Relaxed structures from a DFT study of the coincidence interface of tetragonal MoSi2(110) with N-terminated WC-type TaN(0001)

They can include metastable forms and reference structures, such as a clean host or a free molecule. Learned potentials proposed many of the starting structures, and made any amorphous part.

A slab (Mo18N36Si36Ta27), relaxed in r2SCAN with the first 18 atoms held:
117
Lattice="9.0347 0 0 4.4959 7.8367 0 0 0 29.9707" pbc="T T F"
Ta 3.007 1.741 22.528
Ta 6.018 1.741 22.528
Ta 9.03 1.741 22.528
Ta 4.505 4.354 22.528
Ta 7.517 4.354 22.528
Ta 10.529 4.354 22.528
Ta 6.004 6.966 22.528
Ta 9.016 6.966 22.528
Ta 12.027 6.966 22.528
N 1.503 0.871 23.971
N 4.515 0.871 23.971
N 7.527 0.871 23.971
N 3.002 3.483 23.971
N 6.014 3.483 23.971
N 9.025 3.483 23.971
N 4.501 6.095 23.971
N 7.512 6.095 23.971
N 10.524 6.095 23.971
Si 2.43 1.903 5.225
Si 6.948 1.904 5.236
Si 4.621 3.174 5.23
Si 9.137 3.175 5.239
Si 4.676 5.824 5.232
Si 9.192 5.821 5.223
Si 6.87 7.092 5.234
Si 11.389 7.092 5.223
Mo 4.662 0.578 5.306
Mo 9.179 0.582 5.306
Mo 6.905 4.498 5.309
Mo 11.422 4.498 5.305
Si 1.257 1.225 7.462
Si 5.774 1.226 7.465
Mo 3.525 2.542 7.495
Mo 8.045 2.534 7.509
Si 5.796 3.853 7.466
Si 10.314 3.851 7.465
Si 3.502 5.138 7.46
Si 8.013 5.138 7.46
Mo 5.769 6.461 7.505
Mo 10.291 6.452 7.493
Si 8.045 7.773 7.461
Si 12.567 7.777 7.459
Mo 4.654 0.598 9.722
Mo 6.905 4.489 9.74
Si 9.153 5.798 9.723
Si 11.43 7.116 9.696
Mo 9.183 0.591 9.772
Si 2.404 1.887 9.755
Si 6.924 1.891 9.793
Si 4.652 3.189 9.754
Si 9.154 3.18 9.769
Mo 11.429 4.478 9.757
Si 4.649 5.803 9.754
Si 6.901 7.106 9.754
Mo 10.279 6.47 11.839
Si 5.756 1.187 12.017
Mo 3.546 2.519 12.008
Si 5.802 3.828 12.022
Si 10.256 3.884 12.001
Si 3.519 5.12 12.014
Si 8.024 5.161 11.993
Mo 5.789 6.429 11.974
Si 8.097 7.74 11.997
Si 12.508 7.728 11.963
Si 1.329 1.143 12.073
Mo 8.028 2.555 12.09
Si 10.453 5.402 13.924
Mo 9.106 0.372 14.201
Mo 10.375 2.663 14.17
Si 6.052 6.02 14.327
Si 3.987 2.267 14.369
Si 7.491 2.693 14.497
N 7.535 1.044 15.412
N 6.113 3.408 15.416
N 4.625 6.118 15.427
N 4.467 1.003 15.48
N 3.074 3.378 15.474
N 8.864 3.44 15.493
N 10.538 6.041 15.491
N 7.377 6.08 15.474
N 1.505 0.901 15.556
Ta 4.537 4.355 16.729
Ta 8.995 6.98 16.668
Ta 12.031 6.964 16.697
Ta 3.003 1.733 16.836
Ta 5.996 1.72 16.767
Ta 9.048 1.747 16.816
Ta 10.539 4.327 16.764
Ta 7.5 4.4 16.783
Ta 6.006 6.994 16.834
N 4.515 0.864 18.209
N 7.521 0.85 18.207
N 3.012 3.494 18.216
N 6.013 3.488 18.206
N 9.036 3.504 18.231
N 4.492 6.091 18.2
N 7.52 6.108 18.213
N 10.527 6.096 18.163
N 1.502 0.87 18.278
Ta 6.021 1.739 19.628
Ta 9.029 1.745 19.648
Ta 4.507 4.358 19.621
Ta 7.521 4.359 19.636
Ta 10.532 4.361 19.625
Ta 9.021 6.968 19.607
Ta 12.025 6.964 19.609
Ta 3.008 1.746 19.653
Ta 6.002 6.967 19.65
N 1.501 0.873 21.028
N 4.519 0.866 21.013
N 7.524 0.867 21.013
N 3.005 3.492 21.016
N 6.013 3.485 21.013
N 9.027 3.489 21.019
N 4.494 6.095 21.011
N 7.52 6.1 21.014
N 10.524 6.102 21.003

A slab (Mo18N36Si36Ta27), relaxed in r2SCAN with the first 18 atoms held:
117
Lattice="9.0347 0 0 4.4959 7.8367 0 0 0 29.9707" pbc="T T F"
Ta 1.503 0.871 22.528
Ta 4.515 0.871 22.528
Ta 7.527 0.871 22.528
Ta 3.002 3.483 22.528
Ta 6.014 3.483 22.528
Ta 9.025 3.483 22.528
Ta 4.501 6.095 22.528
Ta 7.512 6.095 22.528
Ta 10.524 6.095 22.528
N 3.007 1.741 23.971
N 6.018 1.741 23.971
N 9.03 1.741 23.971
N 4.505 4.354 23.971
N 7.517 4.354 23.971
N 10.529 4.354 23.971
N 6.004 6.966 23.971
N 9.016 6.966 23.971
N 12.027 6.966 23.971
Si 4.759 1.695 5.281
Si 9.274 1.695 5.273
Si 2.434 2.964 5.28
Si 6.95 2.966 5.282
Si 7.006 5.612 5.275
Si 11.526 5.617 5.285
Si 4.679 6.882 5.288
Si 9.202 6.887 5.275
Mo 2.471 0.369 5.355
Mo 6.989 0.374 5.362
Mo 4.72 4.288 5.362
Mo 9.239 4.292 5.354
Si 3.581 1.012 7.512
Si 8.101 1.012 7.515
Mo 10.367 2.328 7.541
Si 3.608 3.647 7.513
Si 8.129 3.644 7.51
Si 5.828 4.934 7.51
Si 10.353 4.933 7.514
Mo 8.107 6.248 7.541
Si 5.851 7.562 7.516
Si 10.379 7.565 7.515
Mo 5.855 2.329 7.559
Mo 12.618 6.252 7.56
Mo 2.463 0.362 9.789
Mo 6.998 0.37 9.823
Si 4.713 1.688 9.804
Si 9.241 1.661 9.805
Si 2.435 2.96 9.77
Si 6.981 2.991 9.795
Mo 4.711 4.304 9.796
Mo 9.25 4.285 9.798
Si 6.994 5.608 9.762
Si 11.507 5.593 9.841
Si 4.717 6.899 9.842
Si 9.244 6.897 9.765
Mo 1.315 2.287 12.036
Mo 5.807 2.423 11.96
Si 3.509 3.519 11.97
Si 8.138 3.642 12.041
Si 5.979 4.973 11.979
Mo 8.146 6.239 11.99
Si 10.211 7.7 11.992
Si 3.528 0.999 12.082
Si 8.074 1.145 12.137
Si 10.383 4.816 12.1
Mo 3.621 6.194 12.063
Si 5.923 7.511 12.164
Si 4.593 4.475 13.781
Si 6.414 1.144 13.953
Mo 10.751 6.4 13.991
Mo 13.274 7.817 14.267
Si 8.034 5.771 14.351
Si 1.527 2.623 14.537
N 10.535 4.237 15.429
N 6.015 1.709 15.528
N 2.844 1.84 15.49
N 9.135 1.794 15.457
N 4.533 4.363 15.49
N 7.575 4.483 15.465
N 9.041 6.854 15.466
N 5.93 6.984 15.525
N 11.99 6.917 15.603
Ta 4.465 0.879 16.698
Ta 6.043 3.483 16.705
Ta 8.984 3.524 16.746
Ta 1.502 0.828 16.77
Ta 7.563 0.904 16.781
Ta 3.042 3.492 16.762
Ta 10.519 6.038 16.807
Ta 4.515 6.086 16.777
Ta 7.48 6.14 16.82
N 3.015 1.74 18.213
N 6.014 1.733 18.184
N 9.027 1.739 18.236
N 4.529 4.35 18.204
N 10.524 4.342 18.216
N 7.518 4.361 18.211
N 9.021 6.978 18.213
N 12.027 6.972 18.245
N 5.988 6.961 18.26
Ta 1.501 0.871 19.638
Ta 4.514 0.872 19.614
Ta 7.521 0.87 19.635
Ta 3.007 3.479 19.627
Ta 6.014 3.479 19.613
Ta 9.021 3.479 19.63
Ta 4.496 6.091 19.642
Ta 7.509 6.096 19.648
Ta 10.522 6.097 19.645
N 3.008 1.741 21.013
N 6.012 1.743 21.01
N 9.028 1.744 21.018
N 4.508 4.348 21.013
N 7.513 4.348 21.015
N 10.527 4.349 21.018
N 6 6.967 21.024
N 9.015 6.972 21.019
N 12.024 6.965 21.023

A slab (Mo13N36Si26Ta27), relaxed in r2SCAN with the first 18 atoms held:
102
Lattice="9.0347 0 0 4.4959 7.8367 0 0 0 29.9707" pbc="T T F"
Ta 1.503 0.871 22.528
Ta 4.515 0.871 22.528
Ta 7.527 0.871 22.528
Ta 3.002 3.483 22.528
Ta 6.014 3.483 22.528
Ta 9.025 3.483 22.528
Ta 4.501 6.095 22.528
Ta 7.512 6.095 22.528
Ta 10.524 6.095 22.528
N 3.007 1.741 23.971
N 6.018 1.741 23.971
N 9.03 1.741 23.971
N 4.505 4.354 23.971
N 7.517 4.354 23.971
N 10.529 4.354 23.971
N 6.004 6.966 23.971
N 9.016 6.966 23.971
N 12.027 6.966 23.971
Si 4.232 1.915 7.832
Si 8.765 1.922 7.831
Si 1.935 3.202 7.841
Si 6.439 3.198 7.834
Si 6.482 5.836 7.805
Si 11.011 5.842 7.815
Si 4.181 7.118 7.818
Si 8.688 7.112 7.799
Mo 1.959 0.61 7.887
Mo 6.479 0.609 7.866
Mo 4.207 4.509 7.895
Mo 8.731 4.511 7.865
Si 7.607 3.87 10.044
Si 9.84 5.161 10.043
Mo 7.587 6.468 10.038
Si 9.862 7.793 10.029
Si 3.069 1.24 10.07
Si 7.606 1.253 10.06
Mo 5.345 2.557 10.092
Mo 9.859 2.562 10.095
Si 3.101 3.882 10.085
Si 5.31 5.166 10.076
Mo 12.111 6.489 10.056
Si 5.353 7.795 10.068
Mo 1.992 0.58 12.242
Si 8.708 7.126 12.248
Mo 6.478 0.575 12.264
Si 4.205 1.919 12.342
Si 1.96 3.193 12.343
Si 6.399 3.282 12.321
Mo 4.186 4.541 12.284
Mo 8.726 4.561 12.255
Si 10.996 5.829 12.27
Si 6.47 5.858 12.331
Si 4.209 7.116 12.321
Si 8.831 1.843 12.433
Mo 7.583 2.563 14.496
Si 9.08 5.151 14.574
Si 10.641 7.801 14.574
N 9.195 6.864 15.35
N 6.025 1.604 15.482
N 4.446 4.387 15.534
N 7.628 4.411 15.482
N 9.017 1.749 15.562
N 2.978 1.759 15.576
N 10.383 4.455 15.577
N 5.974 6.985 15.579
N 11.877 7.042 15.592
Ta 1.538 0.851 16.648
Ta 3.029 3.458 16.592
Ta 4.536 6.083 16.595
Ta 5.987 3.499 16.739
Ta 4.463 0.881 16.751
Ta 7.538 0.871 16.845
Ta 9.031 3.474 16.836
Ta 7.475 6.136 16.755
Ta 10.545 6.081 16.868
N 3.034 1.729 18.232
N 6.014 1.758 18.234
N 4.529 4.338 18.217
N 7.5 4.347 18.233
N 10.528 4.347 18.245
N 6.027 6.945 18.233
N 9.01 6.969 18.226
N 12.032 6.967 18.25
N 9.02 1.748 18.262
Ta 1.506 0.868 19.618
Ta 4.515 0.871 19.63
Ta 3.008 3.477 19.608
Ta 6.007 3.485 19.625
Ta 4.507 6.09 19.61
Ta 7.51 6.092 19.63
Ta 7.526 0.869 19.656
Ta 9.025 3.482 19.654
Ta 10.524 6.093 19.66
N 3.003 1.744 21.01
N 6.014 1.744 21.025
N 9.034 1.738 21.027
N 10.535 4.349 21.025
N 4.499 4.355 21.007
N 7.512 4.354 21.024
N 5.999 6.966 21.01
N 9.011 6.967 21.025
N 12.033 6.96 21.026

A slab (Mo14N36Si28Ta27), relaxed in r2SCAN with the first 18 atoms held:
105
Lattice="9.0347 0 0 4.4959 7.8367 0 0 0 29.9707" pbc="T T F"
Ta 3.008 1.739 22.528
Ta 6.02 1.739 22.528
Ta 9.032 1.739 22.528
Ta 4.507 4.351 22.528
Ta 7.519 4.351 22.528
Ta 10.53 4.351 22.528
Ta 6.006 6.963 22.528
Ta 9.017 6.963 22.528
Ta 12.029 6.963 22.528
N 1.505 0.868 23.971
N 4.517 0.868 23.971
N 7.528 0.868 23.971
N 3.004 3.48 23.971
N 6.015 3.48 23.971
N 9.027 3.48 23.971
N 4.502 6.092 23.971
N 7.514 6.092 23.971
N 10.525 6.092 23.971
Si 6.431 1.097 7.449
Si 8.7 5.037 7.445
Si 1.9 1.101 7.473
Si 4.097 2.371 7.46
Si 8.635 2.362 7.457
Mo 6.393 3.699 7.494
Mo 10.916 3.7 7.532
Si 4.16 5.015 7.483
Si 6.354 6.301 7.486
Si 10.882 6.302 7.486
Mo 8.633 7.625 7.538
Mo 13.163 7.602 7.538
Si 7.528 4.351 9.617
Si 0.732 0.412 9.732
Si 5.267 0.43 9.702
Mo 2.993 1.736 9.726
Mo 7.539 1.714 9.695
Si 5.285 3.053 9.655
Si 9.79 3.052 9.699
Si 2.981 4.347 9.717
Mo 5.239 5.661 9.744
Mo 9.773 5.67 9.725
Si 7.52 6.978 9.72
Si 12.035 6.958 9.755
Mo 6.423 3.69 11.78
Si 4.205 2.366 11.875
Mo 10.853 3.739 11.939
Si 8.598 5.008 11.898
Si 1.853 1.084 12.046
Si 6.446 1.104 11.994
Si 8.594 2.386 11.972
Si 6.401 6.302 11.978
Mo 8.621 7.62 11.952
Mo 13.158 7.608 12.026
Si 4.241 4.99 12.114
Si 10.841 6.379 12.179
Si 5.283 3.382 13.899
Mo 3.103 1.984 14.034
Si 10.059 3.341 14.122
Mo 12.009 5.203 14.337
Si 8.468 7.223 14.32
Si 8.974 0.073 14.52
N 1.392 0.822 15.43
N 4.399 0.811 15.476
N 7.667 0.798 15.511
N 5.973 3.461 15.483
N 9.069 3.453 15.496
N 10.528 6.113 15.523
N 4.488 6.237 15.456
N 7.591 6.196 15.455
N 2.952 3.442 15.601
Ta 6.042 1.71 16.688
Ta 7.519 4.367 16.669
Ta 6.053 6.949 16.74
Ta 2.975 1.707 16.806
Ta 9.016 1.757 16.795
Ta 4.516 4.396 16.755
Ta 10.531 4.384 16.794
Ta 9.051 6.963 16.813
Ta 12.008 6.963 16.79
N 1.502 0.857 18.218
N 4.523 0.881 18.211
N 7.522 0.877 18.221
N 3.016 3.495 18.243
N 6.016 3.479 18.166
N 9.015 3.499 18.205
N 4.507 6.086 18.231
N 7.522 6.089 18.198
N 10.538 6.082 18.266
Ta 3.013 1.742 19.646
Ta 6.022 1.744 19.612
Ta 9.028 1.743 19.636
Ta 4.515 4.349 19.627
Ta 10.531 4.349 19.645
Ta 7.517 4.352 19.604
Ta 6.007 6.958 19.628
Ta 9.023 6.963 19.647
Ta 12.034 6.965 19.643
N 1.505 0.866 21.019
N 4.523 0.873 21.017
N 7.526 0.873 21.015
N 3.007 3.481 21.021
N 6.022 3.479 21.004
N 9.02 3.484 21.013
N 4.507 6.092 21.016
N 7.513 6.086 21.011
N 10.529 6.093 21.024

A slab (Mo16N36Si32Ta27), relaxed in r2SCAN with the first 18 atoms held:
111
Lattice="9.0347 0 0 4.4959 7.8367 0 0 0 29.9707" pbc="T T F"
Ta 2.993 1.766 22.528
Ta 6.004 1.766 22.528
Ta 9.016 1.766 22.528
Ta 4.491 4.378 22.528
Ta 7.503 4.378 22.528
Ta 10.514 4.378 22.528
Ta 5.99 6.99 22.528
Ta 9.001 6.99 22.528
Ta 12.013 6.99 22.528
N 1.489 0.895 23.971
N 4.501 0.895 23.971
N 7.512 0.895 23.971
N 2.988 3.508 23.971
N 5.999 3.508 23.971
N 9.011 3.508 23.971
N 4.486 6.12 23.971
N 7.498 6.12 23.971
N 10.51 6.12 23.971
Si 6.331 1.08 6.931
Si 8.529 2.355 6.929
Si 4.059 5.003 6.931
Si 8.585 5.005 6.937
Si 6.259 6.275 6.929
Si 10.777 6.275 6.938
Si 1.819 1.086 6.958
Si 4.003 2.352 6.954
Mo 6.289 3.675 7.012
Mo 10.815 3.677 7.039
Mo 8.543 7.6 7.039
Mo 13.063 7.599 7.027
Si 0.646 0.407 9.176
Si 5.152 0.403 9.19
Mo 2.91 1.718 9.248
Mo 7.426 1.728 9.2
Si 5.176 3.031 9.159
Si 9.706 3.031 9.183
Si 2.885 4.318 9.19
Si 7.402 4.32 9.151
Mo 5.165 5.63 9.2
Mo 9.68 5.639 9.218
Si 7.431 6.96 9.183
Si 11.954 6.956 9.179
Si 6.305 1.066 11.439
Si 8.571 2.34 11.441
Mo 6.285 3.673 11.415
Si 4.034 4.987 11.439
Si 8.562 4.992 11.37
Si 6.266 6.319 11.441
Si 10.78 6.277 11.449
Mo 13.067 7.601 11.403
Si 1.806 1.079 11.548
Si 4.028 2.366 11.489
Mo 10.812 3.68 11.522
Mo 8.544 7.596 11.522
Si 7.469 4.359 13.455
Si 11.92 6.937 13.529
Mo 7.436 1.624 13.608
Mo 5.081 5.691 13.608
Si 5.167 0.519 13.79
Si 9.522 3.048 13.826
Si 5.284 3.093 13.784
Si 2.993 4.273 13.79
Mo 9.772 5.692 13.777
Si 7.354 6.792 13.826
Si 0.738 0.46 13.87
Mo 2.927 1.728 13.877
N 4.475 0.87 15.448
N 2.953 3.498 15.448
N 1.45 0.872 15.51
N 5.932 3.468 15.457
N 9.108 3.454 15.54
N 7.5 6.23 15.54
N 7.542 0.875 15.585
N 4.484 6.156 15.585
N 10.563 6.151 15.566
Ta 6.001 1.758 16.74
Ta 4.483 4.38 16.74
Ta 7.504 4.379 16.703
Ta 2.981 1.759 16.782
Ta 9.014 1.771 16.795
Ta 10.51 4.378 16.777
Ta 5.993 6.986 16.795
Ta 8.999 6.987 16.777
Ta 12.018 6.993 16.792
N 1.497 0.9 18.233
N 4.496 0.898 18.207
N 7.51 0.902 18.243
N 2.988 3.502 18.207
N 6 3.508 18.176
N 9.011 3.513 18.213
N 4.491 6.114 18.243
N 7.503 6.117 18.213
N 10.505 6.117 18.244
Ta 2.995 1.767 19.637
Ta 6.007 1.769 19.622
Ta 9.013 1.77 19.639
Ta 4.495 4.379 19.622
Ta 7.504 4.379 19.611
Ta 10.513 4.381 19.634
Ta 5.992 6.986 19.639
Ta 9.004 6.988 19.634
Ta 12.012 6.99 19.64
N 1.492 0.897 21.022
N 4.504 0.898 21.016
N 7.51 0.896 21.018
N 2.992 3.509 21.016
N 6.002 3.509 21.006
N 9.008 3.511 21.014
N 4.486 6.117 21.018
N 7.5 6.115 21.014
N 10.511 6.121 21.02

A slab (Mo17N36Si34Ta27), relaxed in r2SCAN with the first 18 atoms held:
114
Lattice="9.0347 0 0 4.4959 7.8367 0 0 0 29.9707" pbc="T T F"
Ta 3.013 1.732 22.528
Ta 6.024 1.732 22.528
Ta 9.036 1.732 22.528
Ta 4.511 4.344 22.528
Ta 7.523 4.344 22.528
Ta 10.534 4.344 22.528
Ta 6.01 6.956 22.528
Ta 9.021 6.956 22.528
Ta 12.033 6.956 22.528
N 1.509 0.861 23.971
N 4.521 0.861 23.971
N 7.532 0.861 23.971
N 3.008 3.473 23.971
N 6.019 3.473 23.971
N 9.031 3.473 23.971
N 4.506 6.085 23.971
N 7.518 6.085 23.971
N 10.529 6.085 23.971
Si 3.096 0.036 5.548
Si 7.612 0.037 5.542
Si 0.767 1.305 5.542
Si 5.344 3.952 5.542
Si 9.855 3.95 5.55
Si 3.015 5.221 5.546
Si 7.534 5.221 5.542
Si 5.293 1.308 5.551
Mo 3.057 2.628 5.615
Mo 7.573 2.629 5.624
Mo 5.304 6.547 5.606
Mo 9.821 6.548 5.615
Mo 4.192 0.67 7.804
Mo 8.705 0.676 7.812
Si 1.941 1.983 7.779
Si 6.463 1.986 7.788
Si 4.17 3.276 7.78
Si 8.686 3.273 7.786
Mo 6.443 4.582 7.812
Mo 10.954 4.587 7.802
Si 4.19 5.902 7.759
Si 8.706 5.901 7.779
Si 6.419 7.193 7.763
Si 10.937 7.192 7.78
Mo 3.057 2.627 10.037
Mo 5.307 6.549 9.98
Mo 9.82 6.55 10.037
Si 3.059 0.015 10.066
Si 7.594 0.026 10.09
Si 0.789 1.32 10.096
Si 5.313 1.32 10.061
Mo 7.572 2.628 10.093
Si 5.325 3.942 10.09
Si 9.829 3.935 10.07
Si 3.056 5.245 10.058
Si 7.558 5.233 10.096
Mo 11.055 4.646 12.243
Si 4.24 5.931 12.239
Si 6.36 7.159 12.239
Mo 4.097 0.615 12.273
Mo 8.71 0.663 12.265
Si 1.963 2.056 12.34
Si 4.159 3.216 12.319
Mo 6.434 4.593 12.265
Si 8.78 5.884 12.34
Si 10.879 7.212 12.319
Si 6.403 1.951 12.368
Si 8.739 3.304 12.425
Si 3.117 0.048 14.607
Mo 7.536 2.607 14.562
Si 11.898 5.134 14.621
N 1.712 0.766 15.496
N 7.54 0.879 15.497
N 6.039 3.471 15.497
N 9.022 3.468 15.533
N 4.276 5.952 15.494
N 7.537 6.308 15.496
N 4.401 0.792 15.575
N 2.984 3.643 15.597
N 10.665 5.981 15.597
Ta 4.607 4.288 16.736
Ta 5.906 6.896 16.691
Ta 12.032 7.067 16.736
Ta 5.979 1.705 16.759
Ta 9.093 1.701 16.752
Ta 3.014 1.849 16.755
Ta 10.427 4.282 16.796
Ta 7.524 4.409 16.752
Ta 9.124 6.899 16.755
N 1.519 0.853 18.202
N 4.522 0.862 18.233
N 7.538 0.89 18.231
N 6.048 3.464 18.231
N 8.998 3.454 18.248
N 4.506 6.085 18.214
N 7.516 6.098 18.202
N 3.005 3.468 18.259
N 10.524 6.086 18.259
Ta 3.015 1.731 19.635
Ta 6.025 1.732 19.635
Ta 9.038 1.728 19.633
Ta 4.515 4.344 19.631
Ta 7.521 4.348 19.633
Ta 10.531 4.342 19.649
Ta 6.011 6.957 19.614
Ta 9.022 6.959 19.635
Ta 12.035 6.959 19.631
N 1.512 0.856 21.014
N 4.521 0.861 21.021
N 7.534 0.86 21.016
N 3.011 3.474 21.02
N 6.02 3.475 21.016
N 9.028 3.471 21.02
N 4.51 6.087 21.009
N 7.515 6.09 21.014
N 10.532 6.088 21.02

A slab (Mo14N36Si28Ta27), relaxed in r2SCAN with the first 18 atoms held:
105
Lattice="9.0347 0 0 4.4959 7.8367 0 0 0 29.9707" pbc="T T F"
Ta 1.503 0.871 22.528
Ta 4.515 0.871 22.528
Ta 7.527 0.871 22.528
Ta 3.002 3.483 22.528
Ta 6.014 3.483 22.528
Ta 9.025 3.483 22.528
Ta 4.501 6.095 22.528
Ta 7.512 6.095 22.528
Ta 10.524 6.095 22.528
N 3.007 1.741 23.971
N 6.018 1.741 23.971
N 9.03 1.741 23.971
N 4.505 4.354 23.971
N 7.517 4.354 23.971
N 10.529 4.354 23.971
N 6.004 6.966 23.971
N 9.016 6.966 23.971
N 12.027 6.966 23.971
Si 4.732 2.044 7.491
Si 9.259 2.046 7.529
Si 2.413 3.318 7.522
Si 6.946 3.323 7.51
Si 7.007 5.978 7.491
Si 11.503 5.963 7.491
Si 4.669 7.243 7.493
Si 9.187 7.238 7.506
Mo 2.452 0.735 7.591
Mo 6.969 0.731 7.563
Mo 4.702 4.635 7.551
Mo 9.228 4.635 7.594
Si 5.857 0.076 9.727
Si 8.092 1.37 9.734
Si 3.584 3.995 9.715
Si 5.837 5.306 9.676
Mo 12.595 6.62 9.742
Si 1.348 0.081 9.77
Si 3.568 1.367 9.752
Mo 5.851 2.67 9.765
Mo 10.348 2.678 9.81
Si 8.118 3.999 9.776
Si 10.33 5.279 9.761
Mo 8.087 6.598 9.777
Mo 4.683 4.663 11.828
Mo 2.488 0.703 12.043
Mo 6.986 0.706 11.978
Si 4.728 2.018 11.994
Si 2.459 3.348 12.02
Si 6.872 3.411 11.987
Si 6.938 5.96 12.023
Si 11.499 5.979 11.993
Si 4.693 7.205 12.014
Si 9.236 7.244 12.003
Si 9.274 1.933 12.108
Mo 9.192 4.663 12.083
Si 3.845 4.077 13.945
Mo 7.909 2.695 14.159
Mo 10.549 2.735 14.249
Si 6.767 0.358 14.335
Si 2.787 0.071 14.456
Si 9.009 5.239 14.455
N 8.835 6.898 15.285
N 6.106 1.635 15.432
N 7.656 4.396 15.402
N 2.983 1.601 15.476
N 4.472 4.324 15.499
N 10.39 4.503 15.466
N 6.106 7.046 15.483
N 11.938 7.067 15.486
N 9.059 1.735 15.553
Ta 4.534 0.867 16.749
Ta 6.011 3.473 16.698
Ta 4.501 6.116 16.672
Ta 1.494 0.853 16.811
Ta 7.546 0.876 16.839
Ta 2.987 3.46 16.765
Ta 9.035 3.47 16.809
Ta 7.46 6.08 16.779
Ta 10.53 6.142 16.768
N 3.014 1.739 18.217
N 6.006 1.747 18.202
N 7.491 4.339 18.205
N 4.504 4.352 18.166
N 10.545 4.356 18.22
N 5.992 6.959 18.211
N 9.008 6.969 18.199
N 12.026 6.956 18.207
N 9.029 1.738 18.271
Ta 1.503 0.87 19.648
Ta 4.512 0.87 19.625
Ta 3.004 3.484 19.624
Ta 6.005 3.482 19.611
Ta 9.023 3.482 19.644
Ta 4.497 6.089 19.609
Ta 7.507 6.089 19.63
Ta 10.522 6.093 19.63
Ta 7.522 0.871 19.652
N 3.011 1.743 21.015
N 6.011 1.746 21.012
N 9.029 1.744 21.025
N 4.506 4.355 21.002
N 7.51 4.351 21.012
N 10.53 4.355 21.015
N 5.998 6.96 21.012
N 9.014 6.966 21.012
N 12.029 6.959 21.013

A slab (Mo14N36Si28Ta27), relaxed in r2SCAN with the first 18 atoms held:
105
Lattice="9.0347 0 0 4.4959 7.8367 0 0 0 29.9707" pbc="T T F"
Ta 1.503 0.871 22.528
Ta 4.515 0.871 22.528
Ta 7.527 0.871 22.528
Ta 3.002 3.483 22.528
Ta 6.014 3.483 22.528
Ta 9.025 3.483 22.528
Ta 4.501 6.095 22.528
Ta 7.512 6.095 22.528
Ta 10.524 6.095 22.528
N 3.007 1.741 23.971
N 6.018 1.741 23.971
N 9.03 1.741 23.971
N 4.505 4.354 23.971
N 7.517 4.354 23.971
N 10.529 4.354 23.971
N 6.004 6.966 23.971
N 9.016 6.966 23.971
N 12.027 6.966 23.971
Mo 6.874 0.819 7.55
Si 4.644 2.133 7.481
Si 9.165 2.132 7.515
Si 2.32 3.405 7.5
Si 6.856 3.41 7.506
Mo 4.613 4.718 7.536
Si 11.409 6.048 7.476
Si 6.914 6.063 7.48
Si 4.573 7.327 7.47
Si 9.096 7.323 7.495
Mo 2.362 0.82 7.567
Mo 9.133 4.721 7.583
Si 1.252 0.164 9.736
Si 5.764 0.159 9.719
Si 3.478 1.456 9.724
Si 7.997 1.455 9.722
Si 3.491 4.081 9.697
Si 5.747 5.391 9.664
Mo 12.499 6.705 9.718
Mo 5.763 2.756 9.763
Mo 10.255 2.766 9.786
Si 8.023 4.084 9.777
Si 10.236 5.364 9.751
Mo 7.997 6.686 9.763
Mo 4.591 4.751 11.808
Mo 2.378 0.789 11.991
Mo 6.899 0.781 11.978
Si 4.633 2.095 11.972
Si 2.378 3.435 12.004
Si 6.768 3.498 12.035
Si 6.848 6.037 12.004
Si 11.407 6.059 11.978
Si 4.603 7.287 11.977
Si 9.137 7.326 12.017
Si 9.178 2.028 12.061
Mo 9.114 4.749 12.083
Si 3.814 4.126 13.937
Mo 7.888 2.74 14.144
Mo 10.482 2.781 14.217
Si 6.731 0.364 14.342
Si 2.438 0.292 14.353
Si 9.024 5.305 14.485
N 6.108 1.646 15.438
N 7.659 4.423 15.405
N 9.001 6.843 15.423
N 2.948 1.627 15.476
N 4.465 4.324 15.489
N 10.401 4.489 15.486
N 6.093 7.073 15.473
N 11.942 7.076 15.485
N 9.043 1.752 15.564
Ta 4.526 0.842 16.729
Ta 6.008 3.476 16.694
Ta 4.497 6.119 16.672
Ta 1.487 0.864 16.837
Ta 7.545 0.878 16.842
Ta 2.983 3.46 16.764
Ta 9.031 3.462 16.805
Ta 7.475 6.102 16.763
Ta 10.548 6.13 16.784
N 3.017 1.735 18.217
N 6.004 1.744 18.201
N 7.49 4.345 18.202
N 4.504 4.351 18.163
N 10.547 4.351 18.23
N 5.994 6.96 18.209
N 9.013 6.967 18.206
N 12.035 6.963 18.218
N 9.028 1.739 18.279
Ta 4.513 0.87 19.621
Ta 3.006 3.482 19.625
Ta 6.006 3.482 19.608
Ta 9.023 3.484 19.646
Ta 4.5 6.09 19.609
Ta 7.507 6.09 19.627
Ta 10.525 6.092 19.636
Ta 1.504 0.87 19.653
Ta 7.522 0.871 19.654
N 3.013 1.743 21.016
N 6.01 1.747 21.012
N 9.028 1.745 21.028
N 4.507 4.355 21.003
N 7.509 4.352 21.012
N 10.53 4.353 21.018
N 5.999 6.958 21.013
N 9.013 6.966 21.014
N 12.031 6.959 21.016
